Relaxed structures: RaPdO3

One point defect at a time was put into RaPdO3: O vacancy; Pd vacancy; Ra vacancy. The perfect cell has 30 atoms. Its lattice was held, and the atoms relaxed.

RaPdO3 (P63mc), relaxed in PBEsol:
{"group": "P6_3mc", "cell": {"a": 5.788, "c": 5.348}, "sites": [["O", "6c", 0.1498, 0.2997, 0.575], ["Pd", "2a", 0, 0, 0.3237], ["Ra", "2b", "1/3", "2/3", 0.9728]]}

A neutral O vacancy in RaPdO3 (P63mc), 30-atom cell, relaxed in r2SCAN:
29
Lattice="5.8566 0 5.3241 -2.9283 5.072 5.3241 -2.9283 -5.072 5.3241" pbc="T T T"
Pd 0.008 0.012 0.944
Pd 0.004 0.024 3.619
O 0.001 -1.506 4.926
O -1.314 0.761 4.951
O 1.307 0.763 4.963
Ra 2.937 -1.702 5.388
Ra 0.016 3.403 5.424
Pd -0.008 -0.011 6.292
O -2.936 -3.525 7.598
O -1.339 -0.771 7.609
O 1.316 -0.782 7.614
O 4.553 -0.747 7.612
O 0.002 1.496 7.62
O -1.602 4.33 7.613
Ra -2.879 1.749 8.038
Ra -0.01 -3.379 8.08
Ra 2.879 1.637 8.068
Pd -0.008 -0.021 8.97
O -4.54 0.766 10.238
O -1.357 0.776 10.184
O 0.005 -1.532 10.309
O 1.325 0.736 10.287
O 2.937 3.557 10.255
O 1.578 -4.29 10.355
Ra 2.963 -1.735 10.561
Pd 0.013 -0.008 11.671
O -1.314 -0.777 12.94
O 0.014 1.53 12.944
Pd -0.01 0.004 14.225

A neutral O vacancy in RaPdO3 (P63mc), 30-atom cell, relaxed in PBEsol:
29
Lattice="5.7877 0 5.3477 -2.8938 5.0123 5.3477 -2.8938 -5.0123 5.3477" pbc="T T T"
Pd 0.011 0.014 0.926
Pd 0.002 0.026 3.612
O -0.004 -1.488 4.926
O -1.304 0.755 4.949
O 1.29 0.757 4.963
Ra -2.861 -1.712 5.388
Ra 2.904 -1.679 5.489
Ra 0.01 3.36 5.51
Pd -0.011 -0.008 6.298
O -2.902 -3.478 7.609
O -1.329 -0.762 7.622
O 1.296 -0.775 7.623
O 4.498 -0.735 7.617
O -0.004 1.481 7.633
O -1.579 4.282 7.625
Ra 0.005 -3.344 8.195
Ra 2.839 1.617 8.188
Ra -2.856 1.733 8.164
Pd -0.008 -0.025 8.987
O -1.336 0.763 10.221
O 0.005 -1.521 10.331
O 1.312 0.725 10.31
O -4.481 0.766 10.26
O 2.903 3.513 10.277
O 1.56 -4.237 10.373
Pd 0.018 -0.015 11.7
O -1.295 -0.776 12.976
O 0.021 1.512 12.973
Pd -0.002 0.003 14.266

A neutral Pd vacancy in RaPdO3 (P63mc), 30-atom cell, spin-polarized, relaxed in r2SCAN:
{"group": "R3", "cell": {"a": 10.144, "c": 15.972}, "sites": [["O", "9b", 0.0001, 0.1483, 0.1877], ["O", "9b", 0.0006, 0.1628, 0.8366], ["O", "9b", 0.0006, 0.8392, 0.0368], ["O", "9b", 0.0018, 0.8524, 0.3547], ["O", "9b", 0.1493, 0.0012, 0.5225], ["O", "9b", 0.1493, 0.1475, 0.6885], ["Pd", "3a", 0, 0, 0.0987], ["Pd", "3a", 0, 0, 0.2697], ["Pd", "3a", 0, 0, 0.438], ["Pd", "3a", 0, 0, 0.6062], ["Pd", "3a", 0, 0, 0.7765], ["Ra", "9b", 0.0039, 0.6672, 0.5064], ["Ra", "9b", 0.0112, 0.342, 0.671]]}

A neutral Pd vacancy in RaPdO3 (P63mc), 30-atom cell, spin-polarized, relaxed in PBEsol:
{"group": "R3", "cell": {"a": 10.025, "c": 16.043}, "sites": [["O", "9b", 0.0004, 0.1636, 0.8391], ["O", "9b", 0.0013, 0.8393, 0.0381], ["O", "9b", 0.0018, 0.8523, 0.3573], ["O", "9b", 0.1489, 0.0008, 0.1905], ["O", "9b", 0.1495, 0.0013, 0.525], ["O", "9b", 0.1496, 0.1481, 0.6906], ["Pd", "3a", 0, 0, 0.1019], ["Pd", "3a", 0, 0, 0.2722], ["Pd", "3a", 0, 0, 0.4404], ["Pd", "3a", 0, 0, 0.6083], ["Pd", "3a", 0, 0, 0.7778], ["Ra", "9b", 0.006, 0.6686, 0.4981], ["Ra", "9b", 0.0189, 0.3494, 0.6617]]}

A neutral Ra vacancy in RaPdO3 (P63mc), 30-atom cell, relaxed in r2SCAN:
{"group": "R3", "cell": {"a": 10.144, "c": 15.972}, "sites": [["O", "9b", 0.0003, 0.8187, 0.1912], ["O", "9b", 0.0013, 0.5171, 0.6901], ["O", "9b", 0.0027, 0.8137, 0.858], ["O", "9b", 0.0076, 0.5251, 0.026], ["O", "9b", 0.1455, 0.6699, 0.1878], ["O", "9b", 0.1523, 0.8103, 0.6883], ["Pd", "9b", 0.0002, 0.665, 0.9399], ["Pd", "9b", 0.0043, 0.6673, 0.7727], ["Ra", "3a", 0, 0, 0.3308], ["Ra", "3a", 0, 0, 0.9995], ["Ra", "9b", 0.0103, 0.3348, 0.4978]]}

A neutral Ra vacancy in RaPdO3 (P63mc), 30-atom cell, relaxed in PBEsol:
{"group": "R3", "cell": {"a": 10.025, "c": 16.043}, "sites": [["O", "9b", 0.0008, 0.8192, 0.8593], ["O", "9b", 0.0015, 0.5162, 0.3578], ["O", "9b", 0.0029, 0.8144, 0.5252], ["O", "9b", 0.0079, 0.5254, 0.6938], ["O", "9b", 0.1464, 0.67, 0.856], ["O", "9b", 0.1532, 0.8102, 0.3565], ["Pd", "9b", 0.0001, 0.6713, 0.7739], ["Pd", "9b", 0.0015, 0.6682, 0.941], ["Ra", "3a", 0, 0, 0.6592], ["Ra", "3a", 0, 0, 0.9931], ["Ra", "9b", 0.01, 0.335, 0.1587]]}
